Relaxed structures: P-3m1 NiTe2(0001) on R3m InSe(0001)

1 cell of NiTe2(0001) on 1 of InSe(0001), with [2-1-10] along [1-210]; the film is strained by +4.5% and +4.5% in the plane and −6.2% along its normal. The learned potential PET-MAD placed the film on the substrate, for up to three pairs of terminations. DFT then relaxed up to 6 Å on each side of the interface, with the rest of the substrate held and the rest of the film rigid, and the same atoms of each slab alone.

The interface (6 In, 3 Ni, 6 Se and 6 Te atoms), relaxed in r2SCAN+rVV10:
21
Lattice="4.022 0 0 -2.011 3.4832 0 0 0 51.2" pbc="T T F"
Se 0.005 0.006 6.815
In 0.005 2.328 8.088
In 0 2.322 10.884
Se 0 0 12.154
Se 0 2.322 15.258
In 2.011 1.161 16.528
In 2.011 1.161 19.316
Se 0 2.322 20.587
Se 2.011 1.161 23.691
In 4.022 0 24.952
In 2.005 3.476 27.736
Se 2.004 1.154 29.005
Te 0.001 2.302 31.918
Ni 2.012 3.462 33.13
Te 2.023 1.133 34.38
Te -0.031 2.322 36.948
Ni 3.99 0 38.175
Te 1.979 1.161 39.399
Te -0.023 2.323 41.986
Ni 1.986 3.478 43.187
Te 1.983 1.158 44.423

The strained slab of P-3m1 NiTe2(0001) alone (3 Ni and 6 Te atoms), relaxed in r2SCAN+rVV10:
9
Lattice="4.022 0 0 -2.011 3.4832 0 0 0 25.6" pbc="T T F"
Te 0.002 2.289 6.51
Ni 2.015 3.449 7.754
Te 2.03 1.117 8.992
Te -0.005 2.306 11.571
Ni 2.005 3.467 12.797
Te 2.005 1.144 14.021
Te 0.003 2.307 16.608
Ni 2.012 3.462 17.809
Te 2.009 1.141 19.045
